Relaxed structures from a DFT study of N on O's site in amorphous InGaZnO4 of low density (5.24 g/cm³)

They can include metastable forms and reference structures, such as a clean host or a free molecule. Learned potentials proposed many of the starting structures, and made any amorphous part.

A periodic cell (Ga24In24NO95Zn24, charge +1), relaxed in r2SCAN:
168
Lattice="13.4327 0 0 0 13.4327 0 0 0 13.4327" pbc="T T T"
O 3.877 6.298 0.017
O 2.966 0.285 0.129
O 1.706 2.828 0.352
Ga 3.43 2.052 0.529
Zn 7.579 3.844 0.508
Zn 7.278 12.467 0.467
In 5.804 6.97 0.714
In 1.502 9.978 0.827
O 13.134 5.097 1.086
In 9.689 6.453 1.116
O 10.04 8.478 1.056
O 12.837 9.627 1.095
Ga 8.534 9.448 1.335
In 4.23 12.648 1.401
O 3.323 10.688 1.463
Ga 1.079 4.005 1.627
Zn 2.995 6.721 1.691
In 13.028 7.311 1.719
O 7.303 8.108 1.706
O 8.431 5.09 1.793
O 4.355 1.398 1.981
O 7.207 2.764 2.132
O 6.519 13.117 2.135
O 1.549 7.917 2.228
O 2.442 4.934 2.387
Ga 6.077 1.493 2.624
O 11.278 6.209 2.62
O 4.721 7.398 2.621
Zn 11.835 4.312 2.723
O 8.581 10.644 2.714
Ga 12.566 10.199 2.837
O 5.709 10.315 2.842
O 0.028 3.201 2.946
Ga 6.138 8.54 3.076
O 0.914 10.708 3.086
Ga 3.907 10.491 3.205
O 10.352 3.462 3.531
In 8.25 3.985 3.523
O 12.418 8.431 3.537
O 3.523 12.335 3.503
In 7.072 11.753 3.621
O 11.4 11.258 3.706
Zn 1.448 8.874 3.898
O 9.3 8.075 4.044
Ga 10.968 7.351 4.078
Zn 2.383 4.862 4.241
Zn 1.591 12.137 4.185
O 5.95 1.212 4.445
In 9.71 10.185 4.437
Ga 0.301 2.292 4.491
O 3.378 9.35 4.524
O 0.459 0.409 4.57
O 7.028 5.255 4.6
Zn 12.118 12.759 4.8
Zn 4.578 13.262 4.841
O 6.328 8.188 4.851
O 10.539 0.491 4.983
Ga 10.42 2.352 4.979
O 2.042 2.944 5.049
Zn 7.884 6.973 5.022
O 8.514 2.649 5.204
In 4.387 7.521 5.165
O 5.788 11.812 5.283
O 8.541 11.819 5.282
O 3.933 5.477 5.415
O 12.248 2.699 5.541
O 1.126 5.714 5.536
O 0.974 8.936 5.714
Ga 6.981 1.869 5.832
O 11.398 6.848 5.783
Zn 5.831 4.917 6.018
In 13.363 7.278 6.133
O 1.858 11.816 6.108
Zn 1.722 0.575 6.235
O 3.655 0.452 6.366
O 10.162 9.55 6.353
Ga 9.52 0.097 6.458
O 12.287 11.703 6.452
Ga 7.094 12.028 6.504
N 2.295 2.935 6.564
In 2.65 9.886 6.668
O 7.677 0.417 6.782
O 5.704 2.923 6.752
O 8.482 6.668 6.787
In 2.462 5.018 6.978
Zn 10.068 7.691 7.044
O 3.602 8.028 7.036
Ga 3.998 2.138 7.086
O 10.187 1.769 7.332
Ga 10.938 10.85 7.314
O 0.366 0.703 7.596
In 12.392 2.229 7.56
In 0.412 11.949 7.74
O 9.987 12.363 7.849
O 5.747 5.644 7.865
O 7.086 11.3 8.111
O 12.992 7.465 8.225
O 3.969 10.956 8.211
Zn 3.563 12.909 8.206
O 1.146 10.006 8.342
In 7.459 6.936 8.529
Zn 6.188 3.935 8.688
O 12.897 3.91 8.672
O 3.947 1.35 8.763
O 2.202 5.904 8.768
O 11.503 9.93 8.835
Ga 9.198 2.153 8.852
In 4.18 7.306 8.943
O 9.468 7.909 8.98
O 6.012 8.311 9.003
Ga 13.155 9.083 9.05
Zn 5.724 10.203 8.978
Zn 8.358 12.15 9.181
O 1.843 12.533 9.179
O 7.514 2.684 9.314
In 0.026 5.79 9.317
Zn 10.961 13.362 9.519
O 12.081 1.568 9.589
Zn 0.433 0.525 9.711
O 9.069 0.473 9.827
O 12.554 12.327 9.823
Ga 10.058 9.362 9.925
In 2.617 10.62 9.886
O 10 3.328 10.012
Ga 11.816 3.414 10.203
O 8.08 5.803 10.214
O 5.116 3.908 10.254
O 3.342 8.774 10.34
O 11.678 5.476 10.434
O 9.215 10.922 10.403
Zn 2.5 5.142 10.617
In 4.184 2.143 10.666
O 6.077 11.022 10.745
O 2.306 3.258 10.849
Zn 8.248 4.033 10.822
In 9.91 6.533 10.827
O 0.049 9.372 10.827
O 4.01 6.358 10.877
O 5.653 0.627 11.103
In 7.668 1.157 11.319
O 0.83 6.034 11.263
O 3.326 12.026 11.322
O 10.464 8.453 11.441
O 1.033 0.837 11.531
In 12.716 11.214 11.549
Ga 5.12 12.364 11.515
O 12.803 3.388 11.83
Zn 0.71 7.88 11.916
Ga 1.031 2.627 12.001
Ga 3.713 7.892 12.042
In 4.949 4.837 12.112
Ga 9.284 11.396 12.185
O 7.909 2.906 12.302
Ga 1.995 12.894 12.274
Zn 6.257 10.03 12.387
In 12.416 5.4 12.493
O 8.462 13.026 12.527
O 4.451 2.855 12.721
O 5.35 8.459 12.733
O 11.009 11.015 12.664
O 10.287 5.642 12.761
O 0.899 11.532 12.804
O 2.193 8.545 12.903
O 12.619 7.425 13.119
Zn 11.342 9.023 13.123
O 6.605 5.367 13.166
O 8.029 10.473 13.293
O 5.505 11.955 13.292

A periodic cell (Ga24In24NO95Zn24, charge +1), relaxed in HSE06:
168
Lattice="13.4327 0 0 0 13.4327 0 0 0 13.4327" pbc="T T T"
O 2.945 0.271 0.156
O 1.721 2.828 0.355
Ga 3.436 2.034 0.523
Zn 7.563 3.833 0.51
Zn 7.274 12.434 0.486
In 5.794 6.968 0.667
In 1.505 9.975 0.822
O 10.019 8.448 1.042
O 13.135 5.081 1.08
In 9.708 6.429 1.112
O 12.853 9.64 1.089
Ga 8.519 9.418 1.326
In 4.217 12.638 1.408
O 3.307 10.688 1.484
Ga 1.083 3.995 1.629
Zn 2.995 6.707 1.674
In 13.033 7.308 1.721
O 7.284 8.093 1.69
O 8.449 5.075 1.779
O 4.376 1.377 1.961
O 7.205 2.745 2.136
O 1.539 7.903 2.225
O 6.526 13.089 2.16
O 2.43 4.933 2.393
O 4.724 7.366 2.52
Ga 6.087 1.466 2.626
O 11.289 6.207 2.617
Zn 11.836 4.296 2.668
O 8.584 10.621 2.688
Ga 12.574 10.202 2.827
O 0.031 3.185 2.936
O 5.696 10.273 2.862
Ga 6.097 8.488 3.051
O 0.914 10.707 3.104
Ga 3.904 10.481 3.22
O 10.355 3.425 3.459
In 8.256 3.967 3.498
O 12.417 8.433 3.513
O 3.533 12.325 3.508
In 7.068 11.696 3.614
O 11.404 11.249 3.699
Zn 1.444 8.876 3.896
Ga 10.984 7.35 4.074
O 9.318 8.069 4.052
Zn 2.4 4.881 4.248
Zn 1.598 12.153 4.184
O 5.944 1.234 4.446
In 9.713 10.175 4.416
Ga 0.301 2.295 4.485
O 3.381 9.328 4.534
O 0.465 0.419 4.574
O 7.067 5.22 4.607
O 6.295 8.128 4.821
Zn 12.107 12.747 4.803
Zn 4.595 13.257 4.848
Ga 10.437 2.341 4.91
O 10.538 0.491 5.021
Zn 7.888 6.957 5.019
O 2.04 2.953 5.05
O 8.547 2.642 5.187
O 8.516 11.748 5.233
In 4.383 7.551 5.272
O 5.801 11.817 5.281
O 12.239 2.689 5.535
O 3.924 5.514 5.451
O 1.119 5.709 5.549
O 0.988 8.903 5.722
Ga 7.005 1.872 5.811
O 11.415 6.86 5.778
Zn 5.837 4.91 6.01
O 1.847 11.814 6.114
Zn 1.715 0.608 6.246
In 13.367 7.266 6.156
O 10.189 9.568 6.333
O 3.648 0.45 6.362
Ga 9.556 0.178 6.533
N 2.323 2.931 6.526
O 12.29 11.725 6.475
Ga 7.134 12.021 6.475
O 7.704 0.413 6.744
O 5.721 2.916 6.737
In 2.613 9.9 6.683
O 8.475 6.705 6.793
In 2.428 4.987 6.983
Zn 10.064 7.717 7.033
Ga 4.021 2.132 7.062
O 3.594 8.078 7.096
Ga 10.936 10.863 7.311
O 10.196 1.79 7.399
O 0.35 0.722 7.599
In 12.384 2.247 7.564
In 0.418 11.973 7.741
O 5.779 5.655 7.856
O 9.989 12.374 7.858
O 7.091 11.331 8.097
O 13.001 7.484 8.234
O 3.962 10.969 8.208
Zn 3.564 12.926 8.2
O 1.132 10.035 8.364
In 7.473 6.942 8.539
O 12.871 3.928 8.664
Zn 6.197 3.954 8.694
O 2.157 5.883 8.745
O 3.968 1.372 8.75
O 11.489 9.94 8.833
Ga 9.206 2.172 8.909
In 4.193 7.348 8.972
O 9.47 7.916 8.984
O 6.027 8.323 8.987
Zn 5.74 10.225 8.957
Ga 13.142 9.105 9.058
Zn 8.369 12.148 9.185
O 1.842 12.549 9.169
O 7.526 2.713 9.323
In 0.002 5.803 9.314
O 12.088 1.584 9.594
Zn 10.965 13.383 9.559
Zn 0.425 0.527 9.727
O 9.062 0.481 9.856
Ga 10.056 9.363 9.93
In 2.639 10.647 9.875
O 12.549 12.337 9.864
O 10.013 3.33 10.064
Ga 11.825 3.421 10.214
O 8.098 5.813 10.22
O 5.123 3.918 10.262
O 3.33 8.798 10.345
O 11.676 5.485 10.439
O 9.205 10.915 10.417
In 4.206 2.154 10.65
Zn 2.474 5.15 10.59
O 6.052 11.034 10.742
Zn 8.245 4.037 10.839
O 3.991 6.365 10.849
In 9.917 6.538 10.831
O 13.427 9.371 10.84
O 2.325 3.262 10.857
O 5.663 0.632 11.109
O 0.812 6.047 11.248
O 3.319 12.053 11.314
In 7.674 1.142 11.36
O 10.448 8.448 11.441
O 1.04 0.847 11.542
Ga 5.115 12.375 11.527
In 12.715 11.216 11.571
O 12.827 3.405 11.826
Zn 0.694 7.889 11.918
Ga 1.049 2.634 12.005
Ga 3.696 7.888 12.036
In 4.908 4.833 12.109
Ga 9.281 11.386 12.197
O 7.919 2.889 12.31
Ga 1.988 12.9 12.284
Zn 6.262 10.016 12.355
In 12.422 5.404 12.49
O 8.461 13.012 12.55
O 4.437 2.845 12.708
O 5.346 8.446 12.695
O 11.005 11.008 12.663
O 10.305 5.645 12.759
O 0.902 11.532 12.803
O 2.184 8.554 12.897
O 12.62 7.416 13.137
Zn 11.33 9.009 13.127
O 6.562 5.339 13.164
O 8.021 10.452 13.284
O 5.491 11.97 13.3
O 3.853 6.296 13.401

A periodic cell (Ga24In24NO95Zn24, net moment 1 μB), relaxed in r2SCAN:
168
Lattice="13.4327 0 0 0 13.4327 0 0 0 13.4327" pbc="T T T"
O 3.045 0.302 0.053
O 3.848 6.261 0.105
O 1.69 2.823 0.335
Zn 7.201 12.453 0.449
Zn 7.447 3.865 0.511
Ga 3.404 2.07 0.569
In 5.77 6.963 0.723
In 1.49 9.941 0.865
O 13.143 5.117 0.969
In 9.649 6.397 1.026
O 9.962 8.428 0.99
O 12.809 9.585 1.039
Ga 8.49 9.444 1.294
In 4.2 12.645 1.425
O 3.276 10.697 1.512
Ga 0.988 3.955 1.623
In 13.042 7.244 1.633
O 7.229 8.14 1.674
O 8.288 5.17 1.77
Zn 2.961 6.591 1.791
O 4.254 1.401 2.041
O 7.044 2.812 2.129
O 6.45 13.137 2.118
O 1.544 7.882 2.183
O 2.265 4.889 2.519
O 11.219 6.133 2.538
Zn 11.701 4.231 2.571
Ga 5.977 1.496 2.66
O 13.212 3.048 2.697
O 4.712 7.372 2.67
O 8.455 10.609 2.687
Ga 12.526 10.118 2.792
O 5.614 10.354 2.862
Ga 6.109 8.606 3.054
O 0.867 10.634 3.064
O 10.192 3.308 3.232
Ga 3.82 10.544 3.279
O 12.415 8.327 3.448
In 8.164 4 3.467
O 3.489 12.397 3.498
O 11.275 11.106 3.612
In 6.964 11.776 3.633
Zn 1.415 8.827 3.864
O 0.091 0.168 4.037
Ga 10.96 7.284 4.01
O 9.295 8.018 4.005
Zn 1.491 12.244 4.066
Ga 0.097 2.004 4.196
Zn 2.176 4.504 4.38
In 9.593 10.109 4.41
O 5.89 1.199 4.472
O 3.369 9.269 4.503
O 7.029 5.256 4.627
Zn 11.92 12.671 4.59
Ga 10.321 2.228 4.695
O 1.698 2.661 4.774
O 6.337 8.219 4.819
O 10.333 0.379 4.926
Zn 7.866 6.976 4.989
In 4.417 7.414 4.981
Zn 4.367 13.318 4.99
O 8.514 2.631 5.112
O 8.378 11.642 5.245
O 12.071 2.557 5.318
O 4.023 5.382 5.28
O 5.66 11.889 5.316
O 1.173 5.596 5.718
O 11.375 6.786 5.724
O 0.961 8.807 5.679
Ga 7.028 1.814 5.778
O 2.095 11.683 5.849
Zn 5.879 4.848 6.074
In 13.342 7.162 6.12
O 10.295 9.575 6.297
O 12.309 11.861 6.382
Zn 1.953 1.947 6.54
Ga 7.023 11.995 6.494
Ga 9.527 0.155 6.551
O 3.664 0.702 6.551
In 2.649 9.765 6.598
O 7.674 0.365 6.758
O 8.483 6.748 6.76
O 5.99 2.923 6.854
In 2.804 5.417 7.012
Zn 10.086 7.743 6.987
O 3.577 7.795 6.958
O 0.473 0.951 7.208
In 0.689 12.253 7.237
Ga 11.036 10.913 7.255
O 10.118 1.774 7.392
In 12.297 2.247 7.386
N 3.023 3.342 7.394
Ga 4.451 2.117 7.54
O 5.792 5.654 7.897
O 9.986 12.344 7.85
O 7.039 11.305 8.12
O 12.957 7.535 8.197
O 1.116 10.143 8.161
O 3.896 10.915 8.184
Zn 3.568 12.897 8.154
O 12.854 3.931 8.525
In 7.457 7.004 8.496
O 2.177 6.073 8.836
O 11.521 10.01 8.805
Ga 9.167 2.146 8.926
Zn 6.336 4.09 8.887
O 9.457 7.972 8.945
Ga 13.186 9.204 8.939
O 4.362 1.07 9.041
In 4.158 7.413 9.011
O 6.001 8.362 9.008
Zn 5.648 10.262 9.006
O 1.748 12.653 9.013
In 0.03 5.813 9.223
Zn 8.338 12.133 9.169
O 12.136 1.54 9.424
O 7.517 2.686 9.484
Zn 10.921 13.364 9.606
Zn 0.337 0.418 9.739
In 2.449 10.672 9.808
O 9.039 0.45 9.86
Ga 10.091 9.422 9.877
O 10.055 3.264 10.071
Ga 11.875 3.388 10.089
O 8.139 5.755 10.113
O 12.44 12.392 10.109
O 5.09 3.932 10.31
O 11.684 5.47 10.332
O 3.343 8.887 10.339
O 9.199 10.929 10.414
Zn 2.478 5.148 10.572
In 9.953 6.576 10.71
O 0.226 9.503 10.713
In 4.266 2.131 10.821
O 6.038 11.068 10.754
O 2.375 3.26 10.882
O 3.963 6.422 10.923
Zn 8.398 4.075 10.963
O 0.796 6.043 11.21
O 3.253 12.075 11.217
O 10.59 8.466 11.338
In 7.698 1.178 11.403
O 5.688 0.651 11.454
O 1.021 0.834 11.529
Ga 5.05 12.375 11.546
O 12.836 3.384 11.722
In 12.699 11.172 11.692
Zn 0.669 7.91 11.82
Ga 1.052 2.619 11.975
Ga 3.658 7.964 12.04
In 4.86 4.887 12.152
Ga 9.258 11.393 12.199
Ga 1.975 12.901 12.287
O 8.023 2.914 12.395
In 12.418 5.396 12.391
Zn 6.189 10.042 12.389
O 8.468 13.023 12.589
O 10.261 5.632 12.651
O 10.95 10.969 12.741
O 4.478 2.921 12.838
O 5.292 8.463 12.75
O 2.128 8.549 12.871
O 0.909 11.547 12.889
O 12.596 7.422 13.036
O 6.594 5.417 13.086
Zn 11.299 8.983 13.115
O 7.982 10.448 13.248
O 5.433 11.861 13.311

A periodic cell (Ga24In24NO95Zn24, net moment 1 μB), relaxed in HSE06:
168
Lattice="13.4327 0 0 0 13.4327 0 0 0 13.4327" pbc="T T T"
O 3.035 0.292 0.077
O 3.826 6.271 0.089
O 1.701 2.821 0.341
Zn 7.452 3.856 0.512
Zn 7.201 12.441 0.458
Ga 3.411 2.059 0.568
In 5.737 6.977 0.715
In 1.491 9.943 0.863
O 13.149 5.11 0.952
In 9.675 6.37 1.012
O 9.928 8.397 0.975
O 12.816 9.604 1.009
Ga 8.467 9.418 1.289
In 4.194 12.64 1.431
O 3.265 10.703 1.525
Ga 0.979 3.945 1.618
In 13.05 7.226 1.629
O 7.198 8.13 1.672
O 8.344 5.131 1.758
Zn 2.956 6.581 1.799
O 4.278 1.385 2.025
O 7.05 2.797 2.133
O 6.463 13.116 2.136
O 1.528 7.873 2.182
O 2.241 4.887 2.523
O 11.231 6.121 2.536
Zn 11.687 4.209 2.557
Ga 5.992 1.478 2.66
O 13.204 3.036 2.683
O 4.695 7.359 2.663
O 8.454 10.581 2.678
Ga 12.52 10.118 2.757
O 5.603 10.331 2.879
Ga 6.084 8.579 3.054
O 0.856 10.63 3.052
O 10.189 3.275 3.219
Ga 3.816 10.541 3.286
O 12.406 8.329 3.405
In 8.174 3.98 3.454
O 3.491 12.392 3.5
O 11.274 11.094 3.595
In 6.968 11.737 3.625
Zn 1.394 8.836 3.858
O 0.08 0.164 4.017
Ga 10.977 7.281 4.001
O 9.315 8.013 4.017
Zn 1.486 12.242 4.051
Ga 0.086 1.996 4.183
Zn 2.145 4.509 4.383
In 9.603 10.098 4.395
O 5.894 1.216 4.47
O 3.355 9.269 4.507
O 7.069 5.23 4.628
Zn 11.914 12.659 4.581
Ga 10.325 2.217 4.688
O 1.684 2.66 4.747
O 6.321 8.193 4.812
O 10.338 0.375 4.943
Zn 7.868 6.966 4.992
In 4.404 7.444 5.024
Zn 4.396 13.321 4.981
O 8.527 2.624 5.111
O 8.372 11.6 5.217
O 12.069 2.553 5.316
O 4.033 5.424 5.314
O 5.684 11.898 5.306
O 1.178 5.601 5.739
O 11.397 6.803 5.717
O 0.957 8.784 5.68
Ga 7.042 1.81 5.771
O 2.064 11.668 5.845
Zn 5.9 4.845 6.071
In 13.348 7.155 6.149
O 10.301 9.592 6.286
O 12.313 11.862 6.387
O 3.674 0.697 6.545
Zn 1.972 1.931 6.499
Ga 7.052 11.99 6.475
Ga 9.551 0.183 6.576
In 2.612 9.769 6.602
O 7.698 0.357 6.734
O 5.999 2.906 6.847
O 8.473 6.78 6.771
In 2.805 5.408 7.02
O 3.572 7.839 6.985
Zn 10.078 7.763 6.977
O 0.469 0.963 7.162
In 0.685 12.278 7.224
Ga 11.039 10.918 7.253
O 10.135 1.789 7.412
In 12.316 2.263 7.381
N 3.042 3.342 7.366
Ga 4.463 2.113 7.524
O 5.831 5.649 7.891
O 9.999 12.352 7.852
O 7.049 11.324 8.109
O 12.978 7.544 8.212
O 1.119 10.146 8.188
O 3.894 10.933 8.182
Zn 3.562 12.917 8.161
O 12.852 3.945 8.52
In 7.458 7.007 8.506
O 2.171 6.068 8.824
O 11.515 10.012 8.801
Ga 9.181 2.155 8.941
Zn 6.354 4.108 8.909
O 4.348 1.101 9.04
In 4.139 7.452 9.025
O 9.456 7.978 8.95
O 5.993 8.358 8.998
Ga 13.181 9.216 8.96
Zn 5.666 10.272 8.989
O 1.729 12.661 8.996
In 0.024 5.821 9.227
Zn 8.364 12.129 9.162
O 12.159 1.546 9.41
O 7.54 2.703 9.49
Zn 10.93 13.39 9.634
Zn 0.332 0.404 9.779
In 2.475 10.696 9.791
O 9.04 0.46 9.869
Ga 10.092 9.422 9.881
O 10.081 3.255 10.085
Ga 11.895 3.389 10.086
O 8.156 5.762 10.121
O 12.424 12.408 10.181
O 5.11 3.947 10.335
O 11.686 5.475 10.329
O 3.311 8.898 10.346
O 9.191 10.92 10.423
Zn 2.469 5.166 10.57
In 9.962 6.58 10.702
O 0.161 9.499 10.741
In 4.283 2.154 10.815
O 6.004 11.069 10.755
O 2.392 3.275 10.895
O 3.958 6.434 10.918
Zn 8.433 4.069 10.966
O 0.783 6.057 11.2
O 3.244 12.099 11.21
O 10.571 8.459 11.338
O 5.696 0.658 11.428
In 7.704 1.175 11.414
O 1.039 0.847 11.546
Ga 5.044 12.389 11.547
O 12.858 3.395 11.711
In 12.693 11.172 11.736
Zn 0.648 7.92 11.835
Ga 1.07 2.631 11.981
Ga 3.64 7.962 12.046
In 4.846 4.893 12.162
Ga 9.248 11.384 12.206
Ga 1.974 12.905 12.301
O 8.032 2.904 12.394
In 12.419 5.395 12.383
Zn 6.176 10.045 12.383
O 10.273 5.628 12.637
O 8.461 13.015 12.589
O 5.273 8.467 12.745
O 10.934 10.957 12.745
O 4.464 2.921 12.832
O 2.116 8.558 12.873
O 0.912 11.554 12.898
O 6.551 5.407 13.131
O 12.582 7.408 13.053
Zn 11.277 8.966 13.12
O 7.97 10.441 13.251
O 5.422 11.885 13.311

A periodic cell (Ga24In24NO95Zn24, charge -1), relaxed in r2SCAN:
168
Lattice="13.4327 0 0 0 13.4327 0 0 0 13.4327" pbc="T T T"
O 3.078 0.322 0.026
O 3.773 6.261 0.103
O 1.702 2.836 0.309
Ga 3.417 2.093 0.545
Zn 7.325 3.875 0.477
Zn 7.207 12.424 0.467
In 5.732 6.907 0.676
In 1.472 9.929 0.89
O 13.081 5.094 1.018
In 9.667 6.378 1.017
O 9.952 8.418 0.999
O 12.79 9.625 1.069
Ga 8.471 9.414 1.299
In 4.199 12.659 1.434
O 3.234 10.741 1.533
Ga 0.975 3.943 1.608
O 7.191 8.122 1.637
O 8.223 5.201 1.708
In 13.002 7.253 1.682
Zn 2.921 6.623 1.778
O 4.254 1.423 2.027
O 7.034 2.814 2.11
O 6.441 13.139 2.123
O 1.505 7.895 2.219
Zn 11.723 4.232 2.535
O 2.258 4.889 2.477
O 11.19 6.142 2.588
O 4.673 7.373 2.643
Ga 5.974 1.502 2.663
O 13.226 3.023 2.7
O 8.421 10.601 2.677
Ga 12.509 10.15 2.814
O 5.571 10.364 2.861
Ga 6.06 8.604 2.996
O 0.85 10.648 3.109
O 10.198 3.321 3.191
Ga 3.78 10.568 3.293
In 8.172 4.022 3.415
O 12.388 8.358 3.473
O 3.482 12.428 3.51
O 11.252 11.142 3.624
In 6.927 11.763 3.641
Zn 1.359 8.832 3.91
O 0.084 0.187 4.036
O 9.292 8.041 4.026
Ga 10.956 7.303 4.058
Zn 1.481 12.265 4.091
Ga 0.109 2.02 4.232
Zn 2.18 4.503 4.328
In 9.574 10.131 4.407
O 5.893 1.212 4.471
O 3.328 9.288 4.51
O 7.062 5.263 4.611
Zn 11.923 12.692 4.612
Ga 10.329 2.259 4.673
O 1.697 2.698 4.806
O 6.319 8.243 4.768
O 10.344 0.411 4.945
Zn 7.841 7.005 4.981
In 4.399 7.452 4.97
Zn 4.35 13.346 5.009
O 8.522 2.648 5.075
O 4.071 5.409 5.203
O 8.35 11.65 5.23
O 12.062 2.604 5.325
O 5.645 11.916 5.336
O 1.19 5.636 5.647
O 0.913 8.821 5.727
Ga 7.041 1.837 5.766
O 11.376 6.831 5.781
O 2.089 11.694 5.863
Zn 5.904 4.857 6.057
In 13.352 7.142 6.215
O 10.271 9.62 6.301
O 12.328 11.884 6.396
O 3.639 0.738 6.55
Ga 7.024 12.031 6.499
Ga 9.549 0.208 6.577
Zn 1.971 2.084 6.622
In 2.616 9.773 6.619
O 7.694 0.392 6.752
O 6.017 2.939 6.846
O 8.446 6.797 6.759
In 2.834 5.381 6.904
O 3.542 7.795 6.949
Zn 10.044 7.79 6.993
O 0.466 1 7.128
Ga 11.061 10.929 7.263
In 0.706 12.325 7.25
O 10.114 1.821 7.426
In 12.321 2.302 7.4
Ga 4.442 2.157 7.525
N 3.047 3.391 7.6
O 5.82 5.626 7.895
O 10.004 12.37 7.854
O 7.035 11.348 8.131
Zn 3.619 12.929 8.14
O 1.106 10.203 8.193
O 3.898 10.947 8.176
O 13.135 7.493 8.299
In 7.435 6.997 8.517
O 12.949 3.954 8.558
O 11.531 9.963 8.779
Zn 6.287 4.054 8.887
O 2.342 5.908 8.856
O 9.453 7.98 8.948
O 5.963 8.37 8.92
O 4.555 1.018 8.994
Ga 9.151 2.188 8.957
In 4.112 7.391 9.025
Ga 13.217 9.201 8.977
Zn 5.645 10.26 8.982
O 1.769 12.734 9.025
Zn 8.36 12.148 9.167
O 12.158 1.563 9.428
Zn 2.904 4.056 9.44
In 0.249 5.79 9.389
O 7.502 2.725 9.551
Zn 10.939 13.399 9.58
Zn 0.332 0.424 9.802
In 2.466 10.73 9.803
O 9.051 0.473 9.87
Ga 10.104 9.423 9.88
O 10.069 3.291 10.084
Ga 11.896 3.445 10.087
O 8.165 5.773 10.132
O 12.43 12.367 10.061
O 4.838 3.879 10.18
O 11.73 5.471 10.32
O 3.284 8.92 10.318
O 9.216 10.941 10.412
In 10.002 6.572 10.689
O 2.378 2.807 10.813
O 0.186 9.513 10.757
O 6.028 11.01 10.766
In 4.367 1.952 10.85
O 4.186 6.564 10.926
Zn 8.411 4.11 11.011
O 3.264 12.143 11.215
O 0.79 6.083 11.351
O 10.574 8.473 11.353
O 5.789 0.573 11.521
In 7.784 1.169 11.465
Ga 5.071 12.318 11.579
O 0.783 0.709 11.699
O 12.858 3.39 11.721
In 12.712 11.21 11.695
Zn 0.666 7.925 11.866
Ga 1.012 2.524 11.984
Ga 3.65 7.985 12.018
In 4.61 4.908 12.07
Ga 9.274 11.374 12.206
Ga 1.96 12.892 12.325
O 8.075 2.915 12.428
In 12.454 5.42 12.4
Zn 6.211 9.999 12.405
O 10.279 5.621 12.641
O 8.509 13.004 12.639
O 10.966 10.978 12.746
O 4.5 2.92 12.799
O 5.228 8.515 12.853
O 2.136 8.579 12.89
O 0.928 11.511 12.905
O 6.429 5.33 13
O 12.561 7.445 13.107
Zn 11.297 9 13.133
O 7.995 10.428 13.242
O 5.437 11.831 13.344
